Relaxed structures from a DFT study of Ti on Zr's site next to a vacancy of Zr in ZrO2 (P21/c)

They can include metastable forms and reference structures, such as a clean host or a free molecule. Learned potentials proposed many of the starting structures, and made any amorphous part.

A periodic cell (O96TiZr46, charge -4), relaxed in HSE06:
143
Lattice="-4.2653 -10.3944 -5.2491 4.2653 -10.3944 5.2491 -11.1837 5.1972 5.2491" pbc="T T T"
Zr -3.378 -10.236 -3.75
O -4.94 -9.073 -2.768
O -4.513 -11.718 -2.463
O -4.472 -6.562 -2.502
O -2.599 -4.43 -1.862
O -2.58 -14.67 -1.841
O -7.755 -9.48 -1.828
O -2.612 -9.538 -1.838
Zr -6.058 -10.616 -1.528
Zr -5.965 -5.319 -1.506
Zr -3.812 -13.21 -1.099
Zr -8.914 -7.99 -1.1
Zr -3.802 -8.032 -1.115
O -2.106 -17.271 -0.784
O -7.261 -12.098 -0.788
O -2.103 -12.093 -0.776
O -2.065 -6.972 -0.814
O -12.368 -6.918 -0.807
O -7.223 -6.875 -0.776
O -0.247 -19.65 -0.191
O -0.197 -14.312 -0.162
O -5.402 -14.315 -0.13
O -0.233 -9.153 -0.122
O -10.488 -9.125 -0.139
O -5.379 -9.13 -0.13
O -10.548 -3.948 -0.132
O -0.221 -3.948 -0.123
O -5.586 -4.04 0.035
O -4.942 -11.659 0.134
O -10.05 -6.455 0.114
O -4.851 -6.489 0.113
O -3.075 -13.898 0.777
O -8.181 -8.672 0.803
O -3.036 -8.723 0.787
O -13.374 -3.513 0.782
O -8.258 -3.451 0.817
O -2.992 -3.512 0.937
Zr -1.409 -2.369 1.041
Zr -1.349 -17.968 1.106
Zr -6.496 -12.781 1.1
Zr -1.312 -12.787 1.136
Zr -11.623 -7.586 1.079
Zr -1.342 -7.564 1.099
Zr -6.459 -7.544 1.085
Zr -11.653 -2.389 1.088
Zr -6.436 -2.394 1.055
Zr -4.227 -15.376 1.531
Zr -9.392 -10.17 1.515
Zr -4.243 -10.184 1.54
Zr 0.853 -10.202 1.522
Zr -9.392 -4.965 1.527
Zr 0.898 -4.961 1.521
Zr -4.237 -4.898 1.473
Zr -4.271 0.223 1.498
Zr 0.903 -15.318 1.618
O -2.582 -16.547 1.847
O -7.69 -11.276 1.82
O -12.79 -6.098 1.836
O -7.686 -6.077 1.836
O -2.537 -6.107 1.832
O -7.702 -0.89 1.84
O -2.562 -0.873 1.839
O -2.645 -11.376 1.862
O -0.83 -14.382 2.355
O -5.829 -14.266 2.493
O -10.951 -9.058 2.482
O -5.822 -9.065 2.502
O -0.659 -9.008 2.506
O -10.975 -3.865 2.504
O -0.641 -3.854 2.51
O -5.822 1.342 2.484
O -0.293 -11.598 2.584
O -5.82 -3.838 2.567
O -5.37 -16.932 2.738
O -10.483 -6.539 2.732
O -10.501 -1.336 2.735
O -10.504 -11.706 2.757
O -5.394 -11.741 2.756
O -5.375 -6.542 2.753
O -0.2 -6.503 2.754
O -5.359 -1.327 2.771
O -8.641 -14.707 3.42
O -3.516 -14.714 3.426
O -8.635 -9.506 3.416
O -3.482 -9.501 3.415
O 1.702 -9.459 3.374
O -8.646 -4.305 3.427
O -8.639 0.913 3.408
O -3.519 -4.331 3.467
Zr -6.933 -15.818 3.712
Zr -1.738 -10.676 3.718
Zr -12.064 -10.608 3.738
Zr -6.943 -10.626 3.735
Zr -12.079 -5.435 3.717
Zr -6.918 -5.409 3.724
Zr -1.795 -5.402 3.709
Zr -12.147 -0.191 3.697
Zr -6.944 -0.21 3.702
Zr -9.828 -8.009 4.147
Zr -4.689 -8.032 4.143
Zr 0.456 -7.999 4.137
Zr -9.887 -13.247 4.155
Zr -4.694 -13.219 4.156
Zr -9.853 -2.805 4.155
Zr -4.708 -2.821 4.16
Zr -9.885 2.428 4.177
O -8.138 -12.132 4.426
O -3.019 -12.111 4.45
O 2.479 -11.825 4.46
O -8.114 -6.896 4.462
O -2.988 -6.9 4.452
O -8.139 -1.692 4.452
O -6.264 -9.132 5.13
O -1.116 -9.062 5.092
O -6.277 -3.938 5.145
O -10.924 -6.475 5.317
O -10.97 -11.689 5.374
O -5.825 -11.658 5.367
O -0.799 -11.521 5.432
O -5.8 -6.462 5.394
O -0.659 -6.439 5.36
O -10.946 -1.277 5.393
O -5.817 -1.26 5.381
O -10.716 3.776 5.55
O -9.072 -8.652 6.047
O -3.933 -8.688 6.035
O 1.214 -8.696 6.01
O -9.098 -3.46 6.028
O -9.013 1.64 6.015
O -3.953 -3.478 6.065
Zr -2.224 -7.576 6.329
Zr -7.384 -7.547 6.381
Zr -7.397 -2.37 6.353
Zr -5.132 -10.181 6.796
Zr -5.165 -4.973 6.801
O -8.555 -11.311 7.021
O -3.438 -6.09 7.075
O -8.547 -6.006 7.061
O -8.578 -0.897 7.105
O -6.693 -3.81 7.735
O -6.697 -9.024 7.752
O -6.299 -6.459 8.043
Ti -7.945 -5.357 8.854

A periodic cell (O96TiZr46, charge -4), relaxed in DD-r2SCAN (20.6% exact exchange):
143
Lattice="-4.2734 -10.3983 -5.2344 4.2734 -10.3983 5.2344 -11.1317 5.1992 5.2344" pbc="T T T"
Zr -3.388 -10.241 -3.735
O -4.946 -9.075 -2.748
O -4.504 -11.727 -2.465
O -4.467 -6.569 -2.501
O -2.601 -14.699 -1.814
O -2.632 -9.565 -1.809
O -7.76 -9.508 -1.797
O -2.63 -4.463 -1.823
Zr -6.047 -10.615 -1.521
Zr -5.959 -5.322 -1.5
Zr -3.81 -13.21 -1.093
Zr -8.9 -7.99 -1.096
Zr -3.798 -8.029 -1.109
O -2.088 -17.301 -0.8
O -7.229 -12.129 -0.804
O -2.086 -12.12 -0.792
O -2.044 -7.002 -0.833
O -12.323 -6.944 -0.824
O -7.195 -6.9 -0.788
O -0.264 -19.653 -0.178
O -0.207 -14.317 -0.153
O -5.396 -14.323 -0.121
O -0.241 -9.158 -0.113
O -10.471 -9.131 -0.13
O -5.374 -9.136 -0.119
O -10.527 -3.951 -0.121
O -0.235 -3.945 -0.113
O -5.577 -4.049 0.039
O -4.923 -11.662 0.129
O -10.018 -6.454 0.11
O -4.835 -6.491 0.109
O -3.079 -13.881 0.796
O -8.177 -8.653 0.823
O -3.043 -8.701 0.808
O -13.355 -3.487 0.805
O -8.244 -3.433 0.834
O -3.018 -3.473 0.979
Zr -1.409 -2.371 1.037
Zr -1.339 -17.983 1.104
Zr -6.476 -12.791 1.101
Zr -1.304 -12.796 1.137
Zr -11.588 -7.592 1.078
Zr -6.44 -7.554 1.086
Zr -1.334 -7.575 1.098
Zr -11.62 -2.392 1.089
Zr -6.41 -2.399 1.051
Zr -4.213 -15.387 1.528
Zr -9.365 -10.179 1.513
Zr -4.231 -10.191 1.539
Zr 0.86 -10.213 1.523
Zr -9.363 -4.97 1.525
Zr 0.895 -4.967 1.519
Zr -4.228 -4.909 1.473
Zr -4.256 0.218 1.497
Zr 0.901 -15.327 1.616
O -2.557 -16.536 1.824
O -2.615 -11.354 1.838
O -7.646 -11.256 1.798
O -12.737 -6.077 1.811
O -7.646 -6.06 1.818
O -2.507 -6.083 1.805
O -7.661 -0.872 1.819
O -2.53 -0.843 1.82
O -0.827 -14.384 2.358
O -5.812 -14.269 2.495
O -10.921 -9.06 2.484
O -5.809 -9.065 2.506
O -0.655 -9.015 2.507
O -10.945 -3.865 2.505
O -0.642 -3.855 2.51
O -5.806 1.343 2.486
O -0.275 -11.61 2.582
O -5.805 -3.839 2.566
O -5.341 -16.941 2.726
O -10.46 -11.714 2.745
O -5.363 -11.747 2.745
O -10.441 -6.544 2.72
O -5.343 -6.545 2.74
O -0.185 -6.511 2.741
O -10.458 -1.34 2.725
O -5.328 -1.33 2.759
O -8.622 -14.734 3.434
O -3.511 -14.742 3.436
O -8.617 -9.532 3.429
O -3.479 -9.525 3.427
O 1.7 -9.487 3.389
O -8.628 -4.329 3.439
O -8.621 0.888 3.421
O -3.521 -4.365 3.487
Zr -6.901 -15.818 3.704
Zr -1.717 -10.676 3.71
Zr -12.017 -10.606 3.73
Zr -6.91 -10.624 3.728
Zr -12.032 -5.431 3.709
Zr -6.886 -5.407 3.717
Zr -1.778 -5.399 3.701
Zr -12.101 -0.184 3.693
Zr -6.91 -0.209 3.695
Zr -9.847 -13.245 4.146
Zr -4.668 -13.22 4.147
Zr -9.788 -8.007 4.137
Zr -4.664 -8.03 4.135
Zr 0.469 -8 4.127
Zr -9.814 -2.801 4.146
Zr -4.681 -2.819 4.15
Zr -9.843 2.432 4.165
O -8.085 -12.159 4.397
O -2.981 -12.136 4.421
O 2.485 -11.86 4.426
O -8.061 -6.921 4.435
O -2.947 -6.928 4.421
O -8.085 -1.717 4.425
O -6.237 -9.137 5.126
O -1.101 -9.068 5.087
O -6.25 -3.942 5.14
O -5.784 -11.661 5.349
O -10.868 -6.474 5.301
O -0.632 -6.44 5.341
O -10.912 -11.685 5.357
O -0.769 -11.525 5.413
O -5.758 -6.462 5.374
O -10.893 -1.271 5.372
O -5.775 -1.259 5.362
O -10.672 3.799 5.512
O -3.918 -8.669 6.041
O 1.215 -8.677 6.015
O -9.07 -3.439 6.035
O -8.986 1.666 6.02
O -9.043 -8.633 6.053
O -3.939 -3.454 6.072
Zr -2.194 -7.583 6.314
Zr -7.353 -2.378 6.34
Zr -7.339 -7.555 6.366
Zr -5.095 -10.192 6.779
Zr -5.13 -4.98 6.786
O -8.484 -11.28 6.982
O -3.387 -6.068 7.037
O -8.476 -5.986 7.029
O -8.513 -0.874 7.067
O -6.659 -9.027 7.741
O -6.656 -3.814 7.727
O -6.243 -6.466 8.015
Ti -7.885 -5.365 8.843

A periodic cell (O96TiZr46, charge -4), relaxed in r2SCAN:
143
Lattice="-4.2817 -10.4501 -5.2588 4.2817 -10.4501 5.2588 -11.1779 5.2251 5.2588" pbc="T T T"
Zr -3.399 -10.284 -3.757
O -4.963 -9.119 -2.762
O -4.512 -11.789 -2.484
O -4.476 -6.602 -2.512
O -2.61 -14.778 -1.815
O -7.786 -9.56 -1.8
O -2.64 -9.615 -1.813
O -2.639 -4.486 -1.826
Zr -6.063 -10.672 -1.527
Zr -5.975 -5.352 -1.506
Zr -3.824 -13.28 -1.101
Zr -3.812 -8.073 -1.116
Zr -8.932 -8.034 -1.103
O -2.092 -17.391 -0.81
O -7.252 -12.193 -0.815
O -2.091 -12.184 -0.801
O -12.366 -6.981 -0.833
O -2.05 -7.04 -0.84
O -7.22 -6.937 -0.798
O -0.27 -19.742 -0.176
O -0.212 -14.388 -0.153
O -5.418 -14.396 -0.123
O -10.514 -9.177 -0.131
O -5.396 -9.182 -0.121
O -0.244 -9.205 -0.114
O -10.567 -3.97 -0.123
O -0.239 -3.962 -0.114
O -5.598 -4.066 0.037
O -4.936 -11.718 0.127
O -10.051 -6.485 0.112
O -4.849 -6.522 0.11
O -3.093 -13.944 0.805
O -8.208 -8.693 0.831
O -3.055 -8.741 0.816
O -13.404 -3.5 0.813
O -8.273 -3.448 0.842
O -3.035 -3.487 0.987
Zr -1.417 -2.381 1.044
Zr -1.342 -18.066 1.11
Zr -1.307 -12.856 1.144
Zr -6.497 -12.85 1.107
Zr -11.629 -7.623 1.086
Zr -6.463 -7.587 1.092
Zr -1.336 -7.608 1.105
Zr -11.659 -2.399 1.097
Zr -6.431 -2.407 1.059
Zr -4.232 -15.458 1.532
Zr 0.863 -10.263 1.532
Zr -9.402 -10.225 1.518
Zr -4.249 -10.237 1.543
Zr -9.4 -4.989 1.53
Zr 0.894 -4.988 1.525
Zr -4.248 -4.932 1.481
Zr -4.275 0.225 1.502
Zr 0.902 -15.398 1.623
O -2.567 -16.611 1.826
O -2.624 -11.406 1.841
O -7.676 -11.309 1.801
O -12.789 -6.103 1.813
O -7.675 -6.087 1.822
O -2.517 -6.11 1.809
O -7.69 -0.873 1.823
O -2.541 -0.843 1.821
O -0.834 -14.452 2.373
O -5.84 -14.339 2.506
O -10.967 -9.103 2.495
O -5.836 -9.109 2.516
O -0.661 -9.061 2.519
O -10.991 -3.883 2.516
O -0.652 -3.875 2.52
O -5.833 1.351 2.497
O -0.274 -11.672 2.6
O -5.833 -3.858 2.577
O -5.36 -17.026 2.74
O -10.481 -6.577 2.734
O -10.495 -1.349 2.739
O -10.497 -11.771 2.759
O -5.381 -11.806 2.757
O -5.362 -6.579 2.753
O -0.184 -6.547 2.755
O -5.347 -1.339 2.771
O -8.652 -9.582 3.449
O -3.495 -9.576 3.447
O 1.705 -9.544 3.416
O -8.657 0.888 3.445
O -8.657 -14.81 3.456
O -3.528 -14.819 3.457
O -8.663 -4.353 3.46
O -3.537 -4.39 3.507
Zr -6.928 -15.901 3.724
Zr -12.062 -10.662 3.75
Zr -6.938 -10.681 3.746
Zr -1.724 -10.733 3.729
Zr -12.079 -5.461 3.729
Zr -6.913 -5.438 3.737
Zr -1.786 -5.432 3.721
Zr -12.147 -0.189 3.712
Zr -6.938 -0.215 3.715
Zr 0.468 -8.048 4.144
Zr -9.89 -13.313 4.162
Zr -4.691 -13.291 4.164
Zr -9.831 -8.051 4.154
Zr -4.687 -8.075 4.152
Zr -9.857 -2.821 4.164
Zr -4.704 -2.838 4.168
Zr -9.886 2.44 4.18
O -8.12 -12.22 4.414
O -2.995 -12.199 4.437
O 2.463 -11.946 4.441
O -2.963 -6.966 4.437
O -8.119 -1.731 4.44
O -8.097 -6.957 4.452
O -6.269 -9.184 5.148
O -1.114 -9.117 5.11
O -6.282 -3.962 5.163
O -10.909 -6.506 5.329
O -10.953 -11.739 5.384
O -5.807 -11.718 5.375
O -0.769 -11.587 5.437
O -5.782 -6.494 5.399
O -0.637 -6.472 5.366
O -10.935 -1.275 5.398
O -5.798 -1.265 5.387
O -10.731 3.841 5.511
O 1.212 -8.716 6.049
O -9.084 -8.673 6.086
O -3.94 -8.71 6.075
O -9.11 -3.453 6.072
O -3.96 -3.469 6.104
O -9.035 1.689 6.058
Zr -2.208 -7.616 6.346
Zr -7.37 -7.589 6.397
Zr -7.386 -2.386 6.373
Zr -5.123 -10.24 6.809
Zr -5.159 -4.999 6.815
O -8.523 -11.332 7.011
O -3.408 -6.096 7.065
O -8.513 -6.018 7.063
O -8.55 -0.871 7.093
O -6.696 -9.072 7.777
O -6.689 -3.831 7.762
O -6.272 -6.503 8.049
Ti -7.917 -5.413 8.904
